Relaxed structures: F-43m CdSe(110) on Fm-3m PbTe(100)

5 cells of CdSe(110) on 6 of PbTe(100), with [1-11] along [01-3]; the film is strained by +1.0% and −4.8% in the plane and +1.4% along its normal. The learned potential PET-MAD placed the film on the substrate, for up to three pairs of terminations. DFT then relaxed up to 6 Å on each side of the interface, with the rest of the substrate held and the rest of the film rigid, and the same atoms of each slab alone.

The interface (55 Cd, 42 Pb, 55 Se and 42 Te atoms), relaxed in r2SCAN+rVV10:
194
Lattice="4.6017 9.2034 0 -9.2034 9.2034 0 0 0 60.48" pbc="T T F"
Te -2.306 6.905 7.883
Te 2.296 6.905 7.883
Te -6.907 11.506 7.883
Te -2.306 11.506 7.883
Te 2.296 11.506 7.883
Te -2.306 16.108 7.883
Pb -0.006 0.011 8.033
Pb -4.607 4.613 8.033
Pb -0.006 4.613 8.033
Pb -4.607 9.214 8.033
Pb -0.006 9.214 8.033
Pb -4.607 13.816 8.033
Pb -2.298 2.302 11.005
Pb -6.9 6.903 11.005
Pb -2.298 6.903 11.005
Pb 2.304 6.903 11.005
Pb -6.9 11.505 11.005
Pb -2.298 11.505 11.005
Te 0 4.597 11.104
Te -4.602 9.199 11.104
Te 0 9.199 11.104
Te -4.602 13.801 11.104
Te 0 13.801 11.104
Te -4.602 18.402 11.104
Pb 0 0 14.397
Te -2.301 2.301 14.397
Pb -4.602 4.602 14.397
Pb 0 4.602 14.397
Te -6.902 6.903 14.397
Te -2.301 6.902 14.397
Te 2.301 6.902 14.397
Pb -4.602 9.203 14.397
Pb 0 9.203 14.397
Te -6.902 11.504 14.397
Te -2.301 11.504 14.397
Pb -4.602 13.805 14.397
Te 0 0 17.651
Pb -2.301 2.301 17.651
Te -4.602 4.602 17.651
Te 0 4.602 17.651
Pb -6.902 6.902 17.651
Pb -2.301 6.902 17.651
Pb 2.301 6.902 17.651
Te -4.602 9.203 17.651
Te 0 9.203 17.651
Pb -6.902 11.504 17.651
Pb -2.301 11.504 17.651
Te -4.602 13.805 17.651
Pb 0 0 20.905
Te -2.301 2.301 20.905
Pb -4.602 4.602 20.905
Pb 0 4.602 20.905
Te -6.902 6.902 20.905
Te -2.301 6.902 20.905
Te 2.301 6.902 20.905
Pb -4.602 9.203 20.905
Pb 0 9.203 20.905
Te -6.902 11.504 20.905
Te -2.301 11.504 20.905
Pb -4.602 13.805 20.905
Te -0.045 9.212 24.142
Pb -2.252 6.867 24.168
Pb 2.244 6.951 24.156
Te -4.57 9.148 24.212
Te 4.524 9.23 24.187
Pb -6.86 11.455 24.219
Pb 2.228 11.544 24.198
Te -4.656 13.831 24.209
Te -0.063 13.848 24.193
Pb -2.373 16.147 24.225
Te 0.037 4.567 24.253
Pb -2.374 11.527 24.316
Te 2.181 11.584 27.233
Pb -0.081 0.085 27.292
Te -6.829 11.365 27.286
Pb -0.059 13.853 27.256
Te -2.395 16.176 27.287
Pb 0.112 4.433 27.395
Te -2.199 6.756 27.402
Pb -4.564 9.058 27.369
Pb -0.12 9.318 27.388
Pb -4.615 13.904 27.409
Te -2.393 11.545 27.487
Te 2.235 6.967 27.756
Cd -2.002 6.846 30.437
Se -4.574 7.293 30.376
Cd 1.959 8.194 30.411
Se -0.568 9.012 30.395
Se 3.105 10.575 30.407
Se -3.629 14.52 30.418
Se -7.256 12.782 30.496
Cd -1.139 14.287 30.994
Cd -8.275 10.536 31.176
Cd -4.811 12.358 31.15
Cd -2.206 2.763 32.49
Se -1.296 5.26 32.489
Cd -1.239 10.166 32.627
Cd 1.278 4.753 32.727
Se 2.46 7.08 32.746
Cd -4.947 8.286 32.749
Se -0.191 12.579 32.668
Cd -4.215 15.713 32.702
Se -3.842 10.672 32.8
Se -7.525 8.799 32.89
Cd -1.78 6.432 34.815
Se 2.933 10.8 34.833
Se -4.35 6.988 34.934
Cd 1.843 8.417 34.928
Se -0.741 8.865 34.871
Cd -4.612 12.043 34.933
Se -7.183 12.584 34.869
Cd -0.897 13.834 34.887
Se -3.464 14.399 34.874
Cd -8.326 10.221 34.96
Cd -2.288 2.819 37.075
Cd 1.394 4.659 37.075
Se -1.173 5.192 37.074
Se 2.508 7.032 37.074
Cd -5.049 8.341 37.075
Se -7.616 8.873 37.074
Cd -1.367 10.181 37.075
Se -3.935 10.714 37.074
Se -0.253 12.554 37.074
Cd -4.128 15.703 37.075
Cd -1.828 6.5 39.265
Se -4.395 7.032 39.265
Cd 1.854 8.341 39.265
Se -0.713 8.873 39.265
Cd -8.27 10.181 39.265
Se 2.968 10.714 39.265
Cd -4.589 12.022 39.265
Se -7.156 12.554 39.265
Cd -0.907 13.863 39.265
Se -3.474 14.395 39.265
Cd -2.288 2.819 41.456
Cd 1.394 4.659 41.456
Se -1.173 5.192 41.456
Se 2.508 7.032 41.456
Cd -5.049 8.341 41.456
Se -7.616 8.873 41.456
Cd -1.367 10.181 41.456
Se -3.935 10.714 41.456
Se -0.253 12.554 41.456
Cd -4.128 15.703 41.456
Cd -1.828 6.5 43.647
Se -4.395 7.032 43.647
Cd 1.854 8.341 43.647
Se -0.713 8.873 43.647
Cd -8.27 10.181 43.647
Se 2.968 10.714 43.647
Cd -4.589 12.022 43.647
Se -7.156 12.554 43.647
Cd -0.907 13.863 43.647
Se -3.474 14.395 43.647
Cd -2.288 2.819 45.838
Cd 1.394 4.659 45.838
Se -1.173 5.192 45.837
Se 2.508 7.032 45.837
Cd -5.049 8.341 45.838
Se -7.616 8.873 45.837
Cd -1.367 10.181 45.838
Se -3.935 10.714 45.837
Se -0.253 12.554 45.837
Cd -4.128 15.703 45.838
Cd -1.848 6.545 47.966
Cd 1.833 8.385 47.966
Cd -8.29 10.226 47.966
Cd -4.609 12.067 47.966
Cd -0.928 13.907 47.966
Se -4.418 7.081 48.071
Se -0.737 8.921 48.071
Se 2.944 10.762 48.071
Se -7.179 12.603 48.071
Se -3.498 14.444 48.071
Se -1.178 5.193 50.134
Se 2.503 7.034 50.134
Se -7.62 8.875 50.134
Se -3.939 10.715 50.134
Se -0.258 12.556 50.134
Cd -2.29 2.817 50.353
Cd 1.391 4.658 50.353
Cd -5.051 8.339 50.353
Cd -1.37 10.18 50.353
Cd -4.131 15.702 50.353
Cd -2.043 6.921 51.823
Cd 1.638 8.761 51.823
Cd -8.485 10.602 51.823
Cd -4.804 12.443 51.823
Cd -1.123 14.284 51.823
Se -4.469 7.172 52.61
Se -0.787 9.013 52.61
Se 2.894 10.854 52.61
Se -7.23 12.694 52.61
Se -3.548 14.535 52.61

The strained slab of F-43m CdSe(110) alone (55 Cd and 55 Se atoms), relaxed in r2SCAN+rVV10:
110
Lattice="4.6017 9.2034 0 -9.2034 9.2034 0 0 0 35.84" pbc="T T F"
Se -4.484 7.161 6.766
Se -0.803 9.002 6.766
Se 2.879 10.842 6.766
Se -7.245 12.683 6.766
Se -3.564 14.524 6.766
Cd -2.058 6.909 7.552
Cd 1.623 8.75 7.552
Cd -8.501 10.591 7.552
Cd -4.819 12.431 7.552
Cd -1.138 14.272 7.552
Cd -2.305 2.805 9.023
Cd 1.376 4.646 9.023
Cd -5.066 8.327 9.023
Cd -1.385 10.168 9.023
Cd -4.146 15.69 9.023
Se -1.193 5.182 9.242
Se 2.488 7.022 9.242
Se -7.636 8.863 9.242
Se -3.954 10.704 9.242
Se -0.273 12.544 9.242
Se -4.434 7.07 11.307
Se -0.752 8.91 11.307
Se 2.929 10.751 11.307
Se -7.194 12.592 11.307
Se -3.513 14.432 11.307
Cd -1.863 6.534 11.409
Cd 1.818 8.375 11.409
Cd -8.306 10.215 11.409
Cd -4.624 12.056 11.409
Cd -0.943 13.897 11.409
Cd -2.303 2.808 13.539
Cd 1.378 4.648 13.539
Se -1.189 5.181 13.538
Se 2.492 7.021 13.538
Cd -5.064 8.33 13.539
Se -7.631 8.862 13.538
Cd -1.383 10.171 13.539
Se -3.95 10.703 13.538
Se -0.269 12.543 13.538
Cd -4.144 15.693 13.539
Cd -1.843 6.489 15.729
Se -4.41 7.021 15.729
Cd 1.838 8.33 15.729
Se -0.729 8.862 15.729
Cd -8.286 10.171 15.729
Se 2.952 10.703 15.729
Cd -4.604 12.011 15.729
Se -7.171 12.543 15.729
Cd -0.923 13.852 15.729
Se -3.49 14.384 15.729
Cd -2.303 2.808 17.92
Cd 1.378 4.648 17.92
Se -1.189 5.181 17.92
Se 2.492 7.021 17.92
Cd -5.064 8.33 17.92
Se -7.631 8.862 17.92
Cd -1.383 10.171 17.92
Se -3.95 10.703 17.92
Se -0.269 12.543 17.92
Cd -4.144 15.693 17.92
Cd -1.843 6.489 20.111
Se -4.41 7.021 20.111
Cd 1.838 8.33 20.111
Se -0.729 8.862 20.111
Cd -8.286 10.171 20.111
Se 2.952 10.703 20.111
Cd -4.604 12.011 20.111
Se -7.171 12.543 20.111
Cd -0.923 13.852 20.111
Se -3.49 14.384 20.111
Cd -2.303 2.808 22.302
Cd 1.378 4.648 22.302
Se -1.189 5.181 22.301
Se 2.492 7.021 22.301
Cd -5.064 8.33 22.302
Se -7.631 8.862 22.301
Cd -1.383 10.171 22.302
Se -3.95 10.703 22.301
Se -0.269 12.543 22.301
Cd -4.144 15.693 22.302
Cd -1.864 6.534 24.43
Cd 1.818 8.375 24.43
Cd -8.306 10.215 24.43
Cd -4.625 12.056 24.43
Cd -0.943 13.897 24.43
Se -4.434 7.07 24.535
Se -0.753 8.911 24.535
Se 2.929 10.751 24.535
Se -7.195 12.592 24.535
Se -3.514 14.433 24.535
Se -1.194 5.183 26.598
Se 2.488 7.023 26.598
Se -7.636 8.864 26.598
Se -3.955 10.705 26.598
Se -0.273 12.545 26.598
Cd -2.306 2.806 26.817
Cd 1.376 4.647 26.817
Cd -5.067 8.328 26.817
Cd -1.385 10.169 26.817
Cd -4.146 15.691 26.817
Cd -2.059 6.91 28.287
Cd 1.623 8.751 28.287
Cd -8.501 10.591 28.287
Cd -4.82 12.432 28.287
Cd -1.138 14.273 28.287
Se -4.484 7.162 29.074
Se -0.803 9.002 29.074
Se 2.878 10.843 29.074
Se -7.245 12.684 29.074
Se -3.564 14.524 29.074
